Relaxed structures: P-3m1 CaZn2P2(0001) on R3m MoS2(0001)

4 cells of CaZn2P2(0001) on 7 of MoS2(0001), with [1-210] along [41-50]; the film is strained by +5.0% and +5.0% in the plane and −2.7% along its normal. The learned potential PET-MAD placed the film on the substrate, for up to three pairs of terminations. DFT then relaxed up to 6 Å on each side of the interface, with the rest of the substrate held and the rest of the film rigid, and the same atoms of each slab alone.

The interface (16 Ca, 28 Mo, 32 P, 56 S and 32 Zn atoms), relaxed in r2SCAN+rVV10:
164
Lattice="-1.5888 8.2555 0 -6.3551 -5.5037 0 0 0 64" pbc="T T F"
S -6.357 -1.825 7.678
S -3.18 -1.825 7.678
S -4.768 0.927 7.678
S -1.591 0.926 7.678
S -6.357 3.678 7.678
S -3.18 3.678 7.678
S -1.591 6.43 7.678
Mo -4.769 -2.743 9.232
Mo -6.358 0.008 9.232
Mo -3.18 0.008 9.232
Mo -0.003 0.009 9.232
Mo -4.769 2.76 9.232
Mo -1.591 2.76 9.232
Mo -3.18 5.512 9.232
S -6.357 -1.824 10.786
S -3.18 -1.824 10.786
S -4.768 0.928 10.786
S -1.591 0.928 10.786
S -6.357 3.679 10.786
S -3.179 3.679 10.786
S -1.591 6.431 10.786
S -4.766 -2.752 13.821
S -6.355 0 13.821
S -3.178 0 13.821
S 0 0 13.821
S -4.766 2.752 13.821
S -1.589 2.752 13.821
S -3.178 5.504 13.821
Mo -6.355 -3.669 15.375
Mo -4.766 -0.917 15.375
Mo -1.589 -0.917 15.375
Mo -6.355 1.835 15.375
Mo -3.178 1.835 15.375
Mo -4.766 4.586 15.375
Mo -1.589 4.586 15.375
S -4.766 -2.752 16.931
S -6.355 0 16.931
S -3.178 0 16.931
S 0 0 16.931
S -4.766 2.752 16.931
S -1.589 2.752 16.931
S -3.178 5.504 16.931
S -6.355 -3.669 20.024
S -4.766 -0.917 20.024
S -1.589 -0.917 20.024
S -6.355 1.835 20.024
S -3.178 1.835 20.024
S -4.766 4.586 20.024
S -1.589 4.586 20.024
Mo -6.355 -1.835 21.578
Mo -3.178 -1.835 21.578
Mo -4.766 0.917 21.578
Mo -1.589 0.917 21.578
Mo -6.355 3.669 21.578
Mo -3.178 3.669 21.578
Mo -1.589 6.421 21.578
S -6.355 -3.669 23.133
S -4.766 -0.917 23.133
S -1.589 -0.917 23.133
S -6.355 1.835 23.133
S -3.178 1.835 23.133
S -4.766 4.586 23.133
S -1.589 4.586 23.133
S -6.335 -1.841 26.179
S -3.161 -1.832 26.196
S -4.742 0.924 26.166
S -1.578 0.924 26.18
S -6.345 3.68 26.175
S -3.157 3.676 26.183
S -1.579 6.418 26.168
Mo -4.752 -2.75 27.744
Mo -6.333 0.003 27.711
Mo -3.162 0.009 27.738
Mo -7.933 2.749 27.721
Mo -4.755 2.758 27.721
Mo -1.571 2.755 27.739
Mo -3.157 5.503 27.742
S -6.337 -1.82 29.291
S -3.156 -1.824 29.309
S -4.757 0.934 29.267
S -1.568 0.92 29.297
S -6.356 3.661 29.281
S -3.166 3.662 29.297
S -1.555 6.417 29.27
Zn -2.988 -1.694 32.105
Zn -6.149 -4.444 32.233
Zn -3.768 2.443 32.234
Zn -6.955 -0.313 32.253
P -4.568 0.141 32.601
P -1.386 2.897 32.597
P -5.35 4.279 32.606
P -2.195 7.038 32.6
Ca -5.346 -2.153 34.419
Ca -2.193 0.589 34.418
Ca -6.156 1.981 34.424
Ca -2.989 4.743 34.419
P -6.158 -4.445 36.152
P -2.98 -1.693 36.16
P -6.952 -0.318 36.15
P -3.774 2.435 36.152
Zn -4.567 0.144 36.815
Zn -1.39 2.896 36.815
Zn -5.362 4.272 36.815
Zn -2.184 7.024 36.815
Zn -6.156 -4.44 38.626
Zn -2.979 -1.688 38.626
Zn -6.951 -0.312 38.626
Zn -3.773 2.44 38.626
P -4.567 0.147 39.285
P -1.39 2.898 39.285
P -5.362 4.274 39.285
P -2.184 7.026 39.285
Ca -5.362 -2.147 41.023
Ca -2.185 0.605 41.023
Ca -6.157 1.981 41.023
Ca -2.979 4.733 41.023
P -6.157 -4.439 42.764
P -2.98 -1.688 42.764
P -6.952 -0.312 42.764
P -3.774 2.44 42.764
Zn -4.567 0.144 43.421
Zn -1.39 2.896 43.421
Zn -5.362 4.272 43.421
Zn -2.184 7.024 43.421
Zn -6.156 -4.44 45.233
Zn -2.979 -1.688 45.233
Zn -6.951 -0.312 45.233
Zn -3.773 2.44 45.233
P -4.567 0.147 45.891
P -1.39 2.898 45.891
P -5.362 4.274 45.891
P -2.184 7.026 45.891
Ca -5.362 -2.147 47.63
Ca -2.185 0.605 47.63
Ca -6.157 1.981 47.63
Ca -2.979 4.733 47.63
P -6.157 -4.439 49.371
P -2.98 -1.688 49.371
P -6.952 -0.312 49.371
P -3.774 2.44 49.371
Zn -4.567 0.144 50.028
Zn -1.39 2.896 50.028
Zn -5.362 4.272 50.028
Zn -2.184 7.024 50.028
Zn -6.156 -4.44 51.84
Zn -2.979 -1.688 51.84
Zn -6.951 -0.312 51.84
Zn -3.773 2.44 51.84
P -4.566 0.146 52.494
P -1.389 2.898 52.494
P -5.361 4.274 52.494
P -2.183 7.026 52.494
Ca -5.363 -2.143 54.211
Ca -2.186 0.609 54.211
Ca -6.157 1.985 54.211
Ca -2.98 4.737 54.211
P -6.158 -4.443 56.068
P -2.981 -1.691 56.068
P -6.952 -0.315 56.068
P -3.775 2.436 56.068
Zn -4.57 0.146 56.369
Zn -1.392 2.898 56.369
Zn -5.364 4.273 56.369
Zn -2.186 7.025 56.369

The strained slab of P-3m1 CaZn2P2(0001) alone (16 Ca, 32 P and 32 Zn atoms), relaxed in r2SCAN+rVV10:
80
Lattice="-1.5888 8.2555 0 -6.3551 -5.5037 0 0 0 38.4" pbc="T T F"
Zn -6.154 -4.435 7.155
Zn -2.976 -1.683 7.154
Zn -6.947 -0.307 7.156
Zn -3.771 2.444 7.155
P -4.566 0.15 7.463
P -1.389 2.902 7.462
P -5.361 4.278 7.463
P -2.183 7.029 7.463
Ca -5.356 -2.146 9.32
Ca -2.182 0.606 9.317
Ca -6.152 1.983 9.319
Ca -2.973 4.735 9.316
P -6.151 -4.439 11.039
P -2.973 -1.688 11.039
P -6.945 -0.312 11.038
P -3.768 2.44 11.038
Zn -4.562 0.149 11.693
Zn -1.384 2.9 11.693
Zn -5.356 4.276 11.693
Zn -2.179 7.028 11.693
Zn -6.151 -4.436 13.504
Zn -2.973 -1.684 13.504
Zn -6.945 -0.308 13.504
Zn -3.768 2.444 13.504
P -4.562 0.151 14.162
P -1.384 2.902 14.162
P -5.356 4.279 14.162
P -2.179 7.03 14.162
Ca -5.357 -2.143 15.901
Ca -2.179 0.609 15.901
Ca -6.151 1.985 15.901
Ca -2.973 4.737 15.901
P -6.151 -4.435 17.642
P -2.974 -1.683 17.642
P -6.946 -0.308 17.642
P -3.768 2.444 17.642
Zn -4.562 0.149 18.299
Zn -1.384 2.9 18.299
Zn -5.356 4.276 18.299
Zn -2.179 7.028 18.299
Zn -6.151 -4.436 20.111
Zn -2.973 -1.684 20.111
Zn -6.945 -0.308 20.111
Zn -3.768 2.444 20.111
P -4.562 0.151 20.769
P -1.384 2.902 20.769
P -5.356 4.279 20.769
P -2.179 7.03 20.769
Ca -5.357 -2.143 22.508
Ca -2.179 0.609 22.508
Ca -6.151 1.985 22.508
Ca -2.973 4.737 22.508
P -6.151 -4.435 24.249
P -2.974 -1.683 24.249
P -6.946 -0.308 24.249
P -3.768 2.444 24.249
Zn -4.562 0.149 24.906
Zn -1.384 2.9 24.906
Zn -5.356 4.276 24.906
Zn -2.179 7.028 24.906
Zn -6.151 -4.436 26.717
Zn -2.973 -1.684 26.717
Zn -6.945 -0.308 26.717
Zn -3.768 2.444 26.717
P -4.561 0.151 27.372
P -1.383 2.902 27.372
P -5.355 4.278 27.372
P -2.177 7.03 27.372
Ca -5.357 -2.139 29.089
Ca -2.18 0.613 29.089
Ca -6.152 1.989 29.089
Ca -2.974 4.741 29.089
P -6.152 -4.439 30.946
P -2.975 -1.687 30.946
P -6.947 -0.311 30.946
P -3.769 2.441 30.946
Zn -4.564 0.15 31.246
Zn -1.386 2.902 31.246
Zn -5.358 4.277 31.246
Zn -2.181 7.029 31.246
